Relaxed structures from a DFT study of S on N's site at the threading screw (c-type) dislocation in GaN (P63mc)

They can include metastable forms and reference structures, such as a clean host or a free molecule. Learned potentials proposed many of the starting structures, and made any amorphous part.

The defect in the dipole's cell (Ga336N335S, charge +1), relaxed in r2SCAN:
672
Lattice="17.5781 -19.2567 2.5678 20.6375 19.2567 -2.5087 0 0 10.3674" pbc="T T T"
N 15.396 13.28 -1.385
N 16.971 10.527 -1.337
N 23.312 10.568 -1.306
N 24.897 13.33 -1.293
N 20.14 10.553 -1.243
N 18.55 13.312 -1.183
N 21.724 13.325 -1.159
N 23.297 16.092 -0.988
Ga 13.748 8.689 -0.917
Ga 26.518 8.734 -0.891
N 20.123 16.081 -0.939
Ga 15.353 11.432 -0.795
Ga 15.34 5.945 -0.661
Ga 24.904 6.006 -0.686
Ga 16.941 8.695 -0.684
Ga 23.323 8.735 -0.671
Ga 24.926 11.479 -0.734
Ga 20.132 8.717 -0.6
Ga 18.538 11.455 -0.616
Ga 21.731 11.471 -0.597
Ga 16.943 14.198 -0.561
Ga 18.535 5.962 -0.513
Ga 21.722 5.982 -0.518
Ga 20.134 14.209 -0.454
Ga 23.326 14.221 -0.508
Ga 23.303 3.25 -0.356
N 4.251 3.242 -0.25
Ga 16.945 3.212 -0.332
Ga 20.13 3.226 -0.285
Ga 18.533 16.948 -0.224
Ga 21.714 16.962 -0.218
Ga 12.195 0.46 0.016
Ga 15.377 0.465 -0.013
Ga 18.555 0.47 -0.002
Ga 21.715 0.484 0.004
Ga 24.846 0.515 -0.03
N 32.803 3.199 0.031
N 7.497 3.23 0.057
N 9.264 0.388 0.231
Ga 2.639 2.289 0.235
Ga 23.369 -2.266 0.374
Ga 5.831 2.286 0.352
Ga 34.466 2.262 0.403
N 28.222 -3.228 0.489
Ga 13.822 -2.284 0.477
N 9.052 5.95 0.5
N 31.227 5.958 0.481
Ga 26.548 -2.244 0.608
Ga 31.25 2.21 0.679
N 29.572 3.185 0.671
N 10.619 8.703 0.694
N 29.656 8.729 0.735
Ga 24.969 -5.026 0.779
N 8.947 -3.146 0.773
N 10.739 3.213 0.804
N 7.43 -5.925 0.917
Ga 12.242 -5.023 0.905
Ga 10.633 -2.243 0.934
Ga 9.051 2.384 0.87
Ga 7.394 5.03 0.871
Ga 32.873 5.021 0.856
N 28.062 5.964 0.928
N 12.22 5.944 0.969
N 13.79 8.696 1.039
Ga 10.65 -7.768 1.14
Ga 26.558 -7.802 1.08
Ga 8.984 7.776 1.148
N 26.484 8.733 1.065
Ga 28.124 -5.057 1.193
N 31.415 -3.22 1.158
N 15.391 11.436 1.158
N 24.899 11.498 1.221
N 5.816 -3.164 1.314
N 26.435 3.224 1.319
Ga 29.71 5.025 1.316
N 15.368 5.92 1.295
N 24.883 5.977 1.269
N 16.961 8.686 1.27
N 23.306 8.73 1.283
N 18.552 11.464 1.338
Ga 29.737 -7.81 1.449
Ga 9.063 -4.983 1.36
N 13.796 3.136 1.434
Ga 10.581 5.021 1.388
N 18.545 5.934 1.441
N 21.718 5.954 1.436
N 20.133 8.709 1.353
N 21.723 11.483 1.356
N 16.977 14.221 1.392
N 23.31 14.253 1.447
Ga 7.478 -7.768 1.496
N 34.525 -3.173 1.539
Ga 29.721 -2.474 1.543
Ga 12.161 7.782 1.536
Ga 28.114 7.809 1.542
N 20.138 14.236 1.5
N 27.973 0.458 1.629
N 16.964 3.166 1.625
N 23.305 3.195 1.6
Ga 13.755 10.529 1.649
Ga 31.348 -5.091 1.695
N 7.164 -0.372 1.661
N 20.139 3.183 1.671
Ga 26.523 10.57 1.713
N 18.551 16.991 1.729
N 21.717 17.002 1.736
Ga 5.879 -5.03 1.783
N 4.17 -0.391 1.807
S 29.545 -0.162 1.823
Ga 28.057 2.389 1.821
Ga 26.505 5.094 1.81
Ga 15.344 7.778 1.838
Ga 24.921 7.827 1.844
Ga 7.399 -2.253 1.886
N 1.037 -0.412 1.859
N 32.922 -0.377 1.9
N 36.1 -0.42 1.934
N 15.407 0.394 1.942
N 24.915 0.428 1.935
Ga 13.748 5.024 1.865
Ga 16.952 10.521 1.895
Ga 23.332 10.566 1.925
Ga 15.375 13.244 1.852
Ga 24.932 13.32 1.936
N 12.247 0.289 1.971
N 18.575 0.419 1.953
N 21.746 0.43 1.96
Ga 12.226 2.218 2.05
Ga 18.541 7.789 1.995
Ga 21.732 7.81 1.997
Ga 20.14 10.547 1.988
Ga 18.548 13.281 2.047
Ga 16.943 5.04 2.093
Ga 23.322 5.071 2.075
Ga 21.737 13.302 2.071
Ga 4.255 -2.28 2.189
Ga 32.921 -2.304 2.183
N 2.625 2.352 2.191
Ga 20.135 5.054 2.156
Ga 23.328 16.056 2.24
N 15.399 -16.031 2.319
N 18.613 -16.022 2.256
N 17.012 -2.338 2.272
N 20.202 -2.327 2.254
N 23.403 -2.321 2.333
Ga 8.806 0.343 2.307
Ga 15.373 2.286 2.312
Ga 24.9 2.33 2.266
N 5.808 2.38 2.302
Ga 20.137 16.038 2.29
N 13.834 -2.363 2.428
Ga 18.551 2.3 2.39
Ga 21.729 2.313 2.386
N 34.461 2.343 2.366
N 17.003 -13.29 2.507
N 20.214 -13.284 2.511
N 18.611 -5.073 2.48
N 21.81 -5.064 2.528
N 18.609 -10.549 2.606
N 17.01 -7.814 2.628
N 20.213 -7.808 2.613
N 15.416 -5.082 2.58
N 26.633 -2.322 2.584
Ga 2.614 0.463 2.593
Ga 5.723 0.475 2.584
N 13.791 -13.294 2.662
N 23.427 -13.288 2.69
N 15.403 -10.554 2.685
N 21.816 -10.546 2.682
N 25.009 -5.05 2.735
Ga 13.84 -0.461 2.748
Ga 16.994 -0.455 2.694
Ga 20.161 -0.446 2.695
Ga 23.325 -0.431 2.718
Ga 34.558 0.444 2.71
Ga 37.685 0.454 2.679
N 31.28 2.453 2.673
Ga 17.024 -16.973 2.811
N 13.811 -7.818 2.793
N 23.414 -7.8 2.752
Ga 26.459 -0.426 2.751
N 8.966 2.27 2.826
N 7.423 5.061 2.824
N 32.861 5.109 2.813
N 25.017 -10.55 2.914
N 12.199 -10.541 2.912
N 12.231 -5.092 2.857
N 10.678 -2.423 2.894
Ga 31.661 0.65 2.901
N 26.603 -7.796 3.036
Ga 18.608 -3.204 2.972
Ga 21.791 -3.193 3.007
Ga 4.209 3.214 2.977
Ga 15.422 -14.225 3.134
Ga 18.612 -14.22 3.063
Ga 21.796 -14.22 3.147
N 10.609 -7.773 3.097
Ga 15.439 -3.212 3.062
Ga 10.716 -0.536 3.104
N 9.031 7.767 3.106
Ga 17.018 -11.47 3.239
Ga 20.203 -11.465 3.239
Ga 17.025 -5.962 3.2
Ga 20.204 -5.953 3.178
N 28.201 -5.05 3.153
Ga 24.986 -3.171 3.177
Ga 32.921 3.256 3.25
Ga 15.43 -8.719 3.341
Ga 18.613 -8.713 3.254
Ga 21.796 -8.708 3.32
Ga 23.385 -5.945 3.306
N 9.01 -4.992 3.321
Ga 7.38 3.18 3.269
N 10.627 4.97 3.35
N 29.64 5.037 3.276
Ga 13.829 -11.467 3.391
Ga 23.385 -11.468 3.401
N 29.784 -7.8 3.405
Ga 13.851 -5.975 3.381
Ga 12.3 -3.242 3.36
Ga 24.972 -8.713 3.537
N 7.434 -7.754 3.453
N 29.935 -2.471 3.495
N 12.203 7.752 3.493
N 28.069 7.798 3.499
Ga 12.238 -8.704 3.57
Ga 26.552 -5.953 3.609
N 31.418 -5.095 3.645
N 13.79 10.527 3.605
Ga 10.65 -11.466 3.684
Ga 10.655 -5.933 3.724
N 5.845 -4.98 3.741
Ga 28.18 -3.225 3.733
Ga 8.979 5.924 3.724
Ga 31.294 5.959 3.709
N 26.488 10.566 3.668
N 7.43 -2.171 3.845
N 27.975 2.272 3.77
N 13.794 4.985 3.822
N 26.461 5.052 3.764
N 15.375 7.763 3.793
N 24.893 7.809 3.797
N 16.966 10.534 3.847
N 15.38 13.299 3.803
Ga 9.064 -8.692 3.9
Ga 28.147 -8.719 3.87
Ga 29.646 3.223 3.887
N 18.552 7.779 3.947
N 21.723 7.797 3.949
Ga 10.571 8.695 3.922
N 20.139 10.553 3.941
N 23.312 10.566 3.878
N 24.897 13.33 3.891
Ga 29.747 -5.977 4.041
Ga 9.08 -3.165 3.978
N 12.24 2.175 3.994
Ga 10.564 3.136 3.997
N 16.964 5.011 4.047
N 23.302 5.043 4.027
Ga 29.702 8.726 3.962
N 18.548 13.312 4.001
N 21.723 13.325 4.026
Ga 7.479 -5.929 4.144
N 32.988 -2.274 4.131
N 4.257 -2.232 4.144
N 20.136 5.028 4.109
N 24.871 2.288 4.216
Ga 12.152 5.928 4.197
Ga 28.106 5.98 4.157
N 20.12 16.083 4.246
N 23.295 16.093 4.196
Ga 29.83 -0.696 4.251
N 15.38 2.245 4.266
N 18.554 2.264 4.344
N 21.723 2.276 4.34
Ga 13.748 8.693 4.267
Ga 26.52 8.733 4.293
Ga 31.395 -3.324 4.422
Ga 15.346 11.445 4.388
Ga 24.926 11.478 4.45
Ga 5.899 -3.175 4.54
N 2.651 0.503 4.545
N 5.852 0.536 4.516
Ga 26.498 3.264 4.55
Ga 15.341 5.947 4.523
Ga 24.913 5.996 4.5
Ga 16.939 8.699 4.5
Ga 23.325 8.732 4.513
N 16.973 -0.492 4.648
N 20.152 -0.483 4.648
N 37.686 0.493 4.632
Ga 20.132 8.717 4.584
Ga 18.537 11.456 4.568
Ga 21.731 11.471 4.587
Ga 16.939 14.2 4.623
N 13.774 -0.51 4.704
N 23.31 -0.477 4.671
N 26.411 -0.461 4.701
N 34.52 0.481 4.663
Ga 13.739 3.197 4.657
Ga 18.536 5.962 4.671
Ga 21.725 5.981 4.666
Ga 20.132 14.21 4.73
Ga 23.325 14.222 4.676
N 17.015 -16.918 4.768
Ga 34.536 -3.243 4.762
N 31.378 0.418 4.753
Ga 23.314 3.249 4.829
N 18.597 -3.227 4.926
Ga 7.509 -0.404 4.9
Ga 28.018 0.526 4.883
N 4.252 3.242 4.934
Ga 16.947 3.212 4.852
Ga 20.135 3.226 4.899
N 18.608 -14.173 5.017
N 15.391 -3.233 5.018
N 21.803 -3.222 4.963
Ga 4.265 -0.45 5.041
Ga 18.527 16.951 4.96
Ga 21.712 16.963 4.966
N 15.411 -14.177 5.089
N 21.804 -14.165 5.1
N 20.212 -5.963 5.132
N 25.017 -3.215 5.139
Ga 1.071 -0.463 5.091
N 10.464 -0.407 5.084
N 17.009 -11.44 5.192
N 20.211 -11.437 5.192
N 18.611 -8.702 5.207
N 17.005 -5.967 5.154
Ga 32.966 -0.539 5.153
Ga 36.115 -0.48 5.168
Ga 12.196 0.461 5.2
Ga 15.379 0.466 5.171
Ga 18.559 0.47 5.182
Ga 21.727 0.485 5.189
Ga 24.868 0.524 5.162
N 7.497 3.23 5.24
N 32.834 3.228 5.209
N 13.809 -11.432 5.345
N 15.406 -8.701 5.294
N 21.816 -8.703 5.274
N 13.795 -5.963 5.337
N 23.42 -5.962 5.263
N 12.165 -3.207 5.324
N 23.412 -11.448 5.355
N 9.264 0.388 5.416
Ga 2.64 2.289 5.419
Ga 15.439 -16.052 5.546
Ga 18.614 -16.047 5.484
N 12.199 -8.7 5.526
N 25.017 -8.716 5.493
Ga 17.003 -2.285 5.501
Ga 20.189 -2.279 5.482
Ga 5.832 2.286 5.536
N 10.608 -11.458 5.641
N 26.62 -5.955 5.566
Ga 23.374 -2.263 5.557
Ga 34.478 2.266 5.592
Ga 17.021 -13.297 5.736
Ga 20.2 -13.293 5.74
N 10.59 -5.935 5.683
Ga 18.609 -5.035 5.709
N 28.254 -3.167 5.681
Ga 13.822 -2.284 5.66
N 9.052 5.949 5.683
N 31.234 5.965 5.668
Ga 18.611 -10.542 5.836
N 28.198 -8.728 5.827
Ga 20.204 -7.787 5.843
Ga 15.424 -5.038 5.81
Ga 21.794 -5.03 5.757
Ga 26.556 -2.251 5.797
N 29.586 3.212 5.833
Ga 13.849 -13.281 5.889
Ga 23.379 -13.301 5.916
Ga 15.43 -10.539 5.916
Ga 21.795 -10.542 5.911
N 9.02 -8.697 5.856
Ga 17.02 -7.789 5.858
Ga 31.278 2.304 5.886
N 10.619 8.702 5.878
N 29.656 8.731 5.919
Ga 13.833 -7.788 6.024
Ga 23.389 -7.787 5.981
N 29.791 -5.956 5.996
Ga 24.974 -5.02 5.965
N 8.947 -3.146 5.957
N 10.739 3.213 5.988
Ga 24.978 -10.556 6.142
Ga 12.241 -10.538 6.139
N 7.43 -5.925 6.101
Ga 12.242 -5.022 6.088
Ga 10.633 -2.243 6.118
Ga 9.052 2.383 6.053
Ga 7.395 5.03 6.054
Ga 32.885 5.037 6.052
N 28.065 5.966 6.112
N 12.22 5.943 6.153
N 13.791 8.695 6.222
N 26.485 8.733 6.248
Ga 10.65 -7.767 6.323
Ga 26.565 -7.789 6.263
Ga 8.984 7.775 6.332
N 15.39 11.438 6.34
Ga 28.148 -5.01 6.373
N 31.372 -3.167 6.359
N 24.899 11.497 6.405
Ga 9.063 -4.983 6.544
N 5.815 -3.164 6.498
N 26.489 3.179 6.504
Ga 29.711 5.033 6.503
N 15.369 5.919 6.479
N 24.896 5.961 6.453
N 16.962 8.686 6.453
N 20.135 8.708 6.537
N 23.31 8.724 6.466
N 18.552 11.464 6.521
N 21.724 11.481 6.54
Ga 29.737 -7.798 6.632
N 13.797 3.136 6.617
Ga 10.581 5.021 6.572
N 18.547 5.933 6.625
N 21.724 5.95 6.62
N 16.977 14.223 6.576
N 23.31 14.253 6.63
Ga 7.478 -7.768 6.68
N 34.523 -3.175 6.719
Ga 12.162 7.782 6.719
Ga 28.113 7.809 6.726
N 20.139 14.236 6.683
Ga 29.731 -2.21 6.755
N 7.164 -0.371 6.845
N 16.967 3.165 6.809
N 23.325 3.186 6.785
Ga 13.756 10.528 6.832
Ga 31.326 -5.049 6.877
N 28.251 0.367 6.883
N 20.146 3.18 6.854
Ga 26.523 10.569 6.897
N 18.55 16.99 6.912
N 21.716 17.001 6.92
Ga 5.878 -5.03 6.967
N 1.03 -0.411 7.045
N 4.168 -0.391 6.991
Ga 28.122 2.309 7.004
Ga 13.748 5.024 7.049
Ga 26.521 5.065 6.986
Ga 15.345 7.778 7.022
Ga 24.926 7.817 7.025
Ga 15.374 13.247 7.028
Ga 7.399 -2.252 7.07
N 32.907 -0.393 7.096
N 36.08 -0.415 7.124
N 15.409 0.394 7.126
N 18.581 0.418 7.137
N 21.764 0.426 7.144
N 24.958 0.415 7.119
Ga 16.952 10.521 7.077
Ga 23.333 10.563 7.108
Ga 24.931 13.319 7.119
N 29.541 -0.273 7.21
N 12.248 0.289 7.155
Ga 12.227 2.217 7.234
Ga 18.542 7.789 7.178
Ga 21.735 7.807 7.18
Ga 20.141 10.546 7.171
Ga 18.548 13.282 7.23
Ga 16.945 5.039 7.277
Ga 20.139 5.052 7.34
Ga 23.33 5.064 7.258
Ga 21.737 13.301 7.254
N 18.616 -16.021 7.44
Ga 4.254 -2.28 7.373
N 20.205 -2.327 7.438
Ga 32.914 -2.312 7.369
Ga 24.927 2.318 7.449
N 2.623 2.351 7.375
Ga 23.328 16.056 7.423
N 15.407 -16.028 7.502
N 17.013 -2.338 7.456
N 23.409 -2.325 7.516
Ga 8.806 0.343 7.491
Ga 15.375 2.286 7.496
N 5.807 2.38 7.485
Ga 20.136 16.038 7.473
N 13.834 -2.363 7.612
Ga 18.555 2.299 7.574
Ga 21.74 2.31 7.569
N 34.449 2.337 7.551
N 17.006 -13.288 7.691
N 20.215 -13.283 7.695
N 18.612 -5.072 7.663
N 21.81 -5.064 7.712
N 13.799 -13.285 7.846
N 18.61 -10.548 7.789
N 17.011 -7.813 7.811
N 20.213 -7.807 7.797
N 15.417 -5.082 7.763
N 26.64 -2.358 7.771
Ga 2.61 0.462 7.777
Ga 5.721 0.474 7.768
N 31.238 2.425 7.85
N 23.427 -13.289 7.873
N 15.406 -10.55 7.869
N 21.816 -10.546 7.866
N 23.413 -7.802 7.936
N 25.006 -5.055 7.92
Ga 13.842 -0.461 7.931
Ga 16.998 -0.455 7.877
Ga 20.17 -0.447 7.878
Ga 23.349 -0.435 7.902
Ga 26.536 -0.449 7.894
Ga 34.508 0.44 7.904
Ga 31.393 0.542 7.874
Ga 37.671 0.453 7.862
Ga 17.029 -16.972 7.997
N 13.812 -7.817 7.977
N 12.231 -5.092 8.04
N 8.965 2.27 8.009
N 7.422 5.06 8.008
N 32.852 5.076 8.007
N 25.016 -10.552 8.097
N 12.201 -10.538 8.096
N 10.678 -2.422 8.078
Ga 18.613 -14.219 8.247
N 26.601 -7.802 8.218
Ga 15.44 -3.211 8.245
Ga 18.61 -3.203 8.155
Ga 21.794 -3.193 8.19
Ga 4.207 3.213 8.16
Ga 15.426 -14.222 8.319
Ga 21.796 -14.22 8.331
N 10.609 -7.772 8.28
N 28.201 -5.069 8.331
Ga 10.717 -0.536 8.287
N 9.03 7.764 8.289
Ga 17.019 -11.468 8.423
Ga 20.203 -11.465 8.423
Ga 18.613 -8.712 8.438
Ga 17.025 -5.961 8.384
Ga 20.204 -5.953 8.361
Ga 24.987 -3.175 8.368
Ga 32.885 3.202 8.438
Ga 15.431 -8.717 8.525
Ga 21.795 -8.709 8.504
Ga 23.384 -5.947 8.49
N 9.01 -4.991 8.505
Ga 12.3 -3.241 8.544
Ga 7.379 3.179 8.453
N 10.626 4.969 8.533
N 29.632 5.033 8.466
Ga 13.833 -11.462 8.576
Ga 23.384 -11.469 8.584
N 7.433 -7.754 8.637
N 29.785 -7.803 8.589
Ga 13.852 -5.974 8.564
Ga 24.971 -8.716 8.719
N 29.914 -2.456 8.711
N 12.203 7.749 8.677
N 28.067 7.8 8.683
Ga 12.239 -8.702 8.754
Ga 26.55 -5.961 8.785
N 31.412 -5.089 8.826
N 13.792 10.522 8.788
Ga 10.652 -11.461 8.868
Ga 10.655 -5.933 8.907
N 5.845 -4.98 8.925
Ga 28.183 -3.248 8.89
N 26.448 5.066 8.94
Ga 8.979 5.922 8.908
Ga 31.291 5.95 8.891
N 26.488 10.567 8.852
N 7.43 -2.171 9.029
N 27.929 2.308 8.957
N 13.793 4.984 9.006
N 15.376 7.761 8.977
N 24.89 7.814 8.979
Ga 9.064 -8.692 9.084
Ga 28.147 -8.721 9.053
Ga 29.626 3.22 9.08
N 18.553 7.777 9.13
N 21.722 7.798 9.133
Ga 10.57 8.69 9.106
Ga 29.702 8.724 9.146
Ga 29.747 -5.98 9.223
Ga 9.08 -3.165 9.161
N 12.239 2.175 9.178
Ga 10.563 3.135 9.18
N 16.963 5.01 9.231
N 23.298 5.043 9.211
Ga 7.479 -5.929 9.328
N 32.99 -2.277 9.314
N 4.256 -2.232 9.328
Ga 29.708 -0.652 9.303
N 20.134 5.027 9.292
Ga 28.099 5.982 9.34
N 15.378 2.245 9.449
N 24.856 2.284 9.4
Ga 12.151 5.927 9.38
N 18.551 2.264 9.527
N 21.715 2.275 9.522
Ga 31.395 -3.313 9.584
Ga 5.899 -3.175 9.723
N 2.649 0.502 9.729
N 5.851 0.536 9.7
Ga 26.46 3.294 9.731
N 16.969 -0.493 9.831
N 20.144 -0.485 9.83
N 26.356 -0.494 9.849
N 31.324 0.398 9.815
N 37.68 0.491 9.815
Ga 13.738 3.197 9.84
Ga 34.533 -3.239 9.948
N 13.772 -0.511 9.887
N 23.289 -0.482 9.852
N 34.503 0.477 9.856
N 17.01 -16.918 9.953
Ga 27.916 0.578 9.969
N 18.595 -3.229 10.11
N 21.799 -3.225 10.147
Ga 7.508 -0.403 10.083
N 18.606 -14.175 10.201
N 15.389 -3.234 10.202
Ga 4.264 -0.449 10.224
N 15.407 -14.182 10.273
N 21.802 -14.166 10.284
N 17.004 -5.968 10.338
N 20.21 -5.965 10.315
N 25.011 -3.222 10.329
Ga 1.067 -0.462 10.272
Ga 32.902 -0.508 10.275
Ga 36.103 -0.481 10.344
N 10.463 -0.407 10.268
N 17.007 -11.443 10.376
N 20.209 -11.438 10.376
N 18.609 -8.704 10.391
N 23.415 -5.966 10.447
N 23.41 -11.45 10.538
N 13.805 -11.443 10.531
N 15.404 -8.705 10.479
N 21.814 -8.705 10.458
N 13.794 -5.965 10.521
N 12.165 -3.208 10.507
Ga 15.427 -16.058 10.729
Ga 18.609 -16.048 10.668
N 12.198 -8.703 10.71
N 25.011 -8.724 10.675
N 26.606 -5.977 10.745
Ga 17.002 -2.285 10.685
Ga 20.186 -2.28 10.665
N 10.607 -11.464 10.825
Ga 17.017 -13.3 10.92
Ga 20.198 -13.295 10.924
N 10.59 -5.935 10.867
Ga 18.607 -5.036 10.893
Ga 21.791 -5.032 10.941
Ga 18.609 -10.544 11.02
N 9.02 -8.699 11.04
N 28.195 -8.733 11.011
Ga 17.018 -7.791 11.042
Ga 20.202 -7.788 11.027
Ga 15.423 -5.039 10.994
Ga 13.839 -13.297 11.074
Ga 23.378 -13.303 11.1
Ga 15.426 -10.545 11.099
Ga 21.793 -10.544 11.095
Ga 13.832 -7.79 11.208
Ga 23.386 -7.79 11.165
N 29.79 -5.967 11.183
Ga 24.976 -10.56 11.326
Ga 12.239 -10.543 11.323
